Relaxed structures: R-3m KHoS2(10-14) on P4mm BaTiO3(110)

2 cells of KHoS2(10-14) on 3 of BaTiO3(110), with [1-210] along [001]; the film is strained by +1.0% and −2.1% in the plane and +0.6% along its normal. The learned potential PET-MAD placed the film on the substrate, for up to three pairs of terminations. DFT then relaxed up to 6 Å on each side of the interface, with the rest of the substrate held and the rest of the film rigid, and the same atoms of each slab alone.

The interface (21 Ba, 14 Ho, 14 K, 63 O, 28 S and 21 Ti atoms), relaxed in r2SCAN+rVV10:
161
Lattice="4.0379 0 0 0 16.8694 0 0 0 53.76" pbc="T T F"
O 1.973 1.396 7.096
O 1.973 7.019 7.096
O 1.973 12.642 7.096
Ba 4.036 5.618 8.117
Ba 4.036 11.241 8.117
Ba 4.036 16.864 8.117
O 3.964 2.929 8.279
O 3.964 8.552 8.279
O 3.964 14.175 8.279
Ti 2.059 2.592 8.36
Ti 2.059 8.215 8.36
Ti 2.059 13.838 8.36
O 1.956 4.353 9.603
O 1.956 9.976 9.603
O 1.956 15.599 9.603
O 1.985 1.456 9.767
O 1.985 7.079 9.767
O 1.985 12.703 9.767
Ba 0.016 2.79 11.116
Ti 2.103 5.542 11.073
O 3.947 5.612 11.071
Ba 0.016 8.413 11.116
Ti 2.103 11.165 11.073
O 3.947 11.236 11.071
Ba 0.016 14.036 11.116
Ti 2.103 16.788 11.073
O 3.947 16.859 11.071
O 1.974 1.406 12.499
O 1.974 4.217 12.499
O 1.974 7.029 12.499
O 1.974 9.841 12.499
O 1.974 12.652 12.499
O 1.974 15.464 12.499
Ba 0.013 0 13.904
Ti 2.087 2.812 13.904
O 3.953 2.812 13.904
Ba 0.013 5.623 13.904
Ti 2.087 8.435 13.904
O 3.953 8.435 13.904
Ba 0.013 11.246 13.904
Ti 2.087 14.058 13.904
O 3.953 14.058 13.904
O 1.974 1.406 15.31
O 1.974 4.217 15.31
O 1.974 7.029 15.31
O 1.974 9.841 15.31
O 1.974 12.652 15.31
O 1.974 15.464 15.31
Ti 2.087 0 16.716
O 3.953 0 16.716
Ba 0.013 2.812 16.716
Ti 2.087 5.623 16.716
O 3.953 5.623 16.716
Ba 0.013 8.435 16.716
Ti 2.087 11.246 16.716
O 3.953 11.246 16.716
Ba 0.013 14.058 16.716
O 1.974 1.406 18.122
O 1.974 4.217 18.122
O 1.974 7.029 18.122
O 1.974 9.841 18.122
O 1.974 12.652 18.122
O 1.974 15.464 18.122
Ba 0.013 0 19.528
Ti 2.087 2.812 19.528
O 3.953 2.812 19.528
Ba 0.013 5.623 19.528
Ti 2.087 8.435 19.528
O 3.953 8.435 19.528
Ba 0.013 11.246 19.528
Ti 2.087 14.058 19.528
O 3.953 14.058 19.528
O 1.968 1.442 20.91
O 1.973 9.845 20.912
O 1.972 12.667 20.899
O 1.968 4.235 20.994
O 1.969 7.053 20.978
O 1.976 15.467 20.95
O 3.944 0.024 22.327
Ba 0.008 2.82 22.326
Ba 0.017 8.442 22.304
Ti 2.135 11.259 22.291
O 3.94 11.254 22.275
Ba 0.02 14.061 22.321
Ti 2.106 16.813 22.346
Ti 2.078 5.611 22.41
O 3.927 5.637 22.403
O 1.978 12.663 23.63
O 1.982 1.461 23.7
O 1.959 9.906 23.697
O 1.959 15.617 23.795
O 1.937 4.324 23.906
O 1.937 6.965 23.89
O 3.936 8.43 24.983
Ti 2.096 8.633 24.982
Ti 2.075 13.877 24.988
O 3.964 14.144 24.992
Ti 2.081 2.627 25.069
O 3.93 2.922 25.141
Ba 4.009 5.697 25.206
Ba 4.032 16.838 25.33
Ba 4.03 11.261 25.797
O 1.952 1.442 26.439
O 1.971 12.856 26.381
O 1.946 9.562 26.518
S 3.966 7.231 28.228
S 3.971 15.992 28.315
Ho 1.955 0.949 28.636
Ho 1.949 9.083 28.648
K 1.952 13.518 28.814
S 3.971 2.774 28.936
S 3.97 10.957 28.925
K 1.95 5.026 28.958
S 1.952 0.747 31.409
S 1.951 9.106 31.432
Ho 3.97 10.95 31.647
K 3.97 15.24 31.59
Ho 3.971 2.559 31.66
K 3.97 6.772 31.656
S 1.952 4.414 31.901
S 1.951 12.811 31.857
S 3.971 2.485 34.384
S 3.971 10.919 34.384
K 1.951 0.142 34.591
Ho 1.951 4.359 34.591
K 1.951 8.576 34.591
Ho 1.951 12.794 34.591
S 3.969 6.234 34.801
S 3.969 14.669 34.801
S 1.952 4.303 37.324
S 1.952 12.738 37.324
K 3.97 1.96 37.532
Ho 3.97 6.177 37.531
K 3.97 10.395 37.532
Ho 3.97 14.612 37.531
S 1.95 8.053 37.741
S 1.95 16.487 37.741
S 3.971 6.121 40.265
S 3.971 14.556 40.265
K 1.951 3.778 40.472
Ho 1.951 7.995 40.472
K 1.951 12.213 40.472
Ho 1.951 16.43 40.472
S 3.969 1.436 40.682
S 3.969 9.871 40.682
S 1.952 7.975 43.248
S 1.952 16.409 43.248
Ho 3.97 1.368 43.446
K 3.972 5.645 43.444
Ho 3.97 9.803 43.446
K 3.972 14.08 43.444
S 1.95 3.263 43.532
S 1.95 11.697 43.532
S 3.972 1.469 46.196
Ho 1.95 3.369 46.175
S 3.972 9.903 46.196
Ho 1.95 11.804 46.175
S 3.971 5.085 46.568
K 1.956 7.497 46.576
S 3.971 13.52 46.568
K 1.956 15.931 46.576

The strained slab of R-3m KHoS2(10-14) alone (14 Ho, 14 K and 28 S atoms), relaxed in r2SCAN+rVV10:
56
Lattice="4.0379 0 0 0 16.8694 0 0 0 32" pbc="T T F"
K 1.955 4.889 6.977
S 3.973 7.328 6.994
K 1.955 13.323 6.973
S 3.973 15.763 6.995
Ho 1.954 0.597 7.406
S 3.973 2.477 7.377
Ho 1.954 9.032 7.406
S 3.973 10.911 7.377
S 1.954 0.694 10.015
S 1.954 9.128 10.014
Ho 3.972 2.574 10.114
K 3.973 6.729 10.112
Ho 3.973 11.009 10.114
K 3.973 15.166 10.116
S 1.953 4.387 10.308
S 1.954 12.821 10.308
S 3.973 2.497 12.858
S 3.973 10.932 12.858
K 1.954 0.154 13.066
Ho 1.953 4.371 13.065
K 1.954 8.589 13.066
Ho 1.953 12.806 13.065
S 3.971 6.247 13.275
S 3.971 14.682 13.275
S 1.954 4.316 15.799
S 1.954 12.75 15.799
K 3.973 1.972 16.006
Ho 3.972 6.19 16.006
K 3.973 10.407 16.006
Ho 3.972 14.624 16.006
S 1.952 8.065 16.216
S 1.952 16.5 16.216
S 3.973 6.134 18.739
S 3.973 14.568 18.739
K 1.954 3.79 18.946
Ho 1.953 8.008 18.946
K 1.954 12.225 18.946
Ho 1.953 16.442 18.946
S 3.971 1.449 19.156
S 3.971 9.883 19.156
S 1.954 7.987 21.722
S 1.954 16.422 21.722
Ho 3.972 1.381 21.921
K 3.974 5.658 21.919
Ho 3.972 9.815 21.921
K 3.974 14.093 21.919
S 1.952 3.275 22.006
S 1.952 11.71 22.006
Ho 1.952 3.382 24.649
Ho 1.952 11.816 24.649
S 3.974 1.481 24.671
S 3.974 9.916 24.671
S 3.973 5.097 25.042
S 3.973 13.532 25.042
K 1.958 7.509 25.05
K 1.958 15.944 25.05
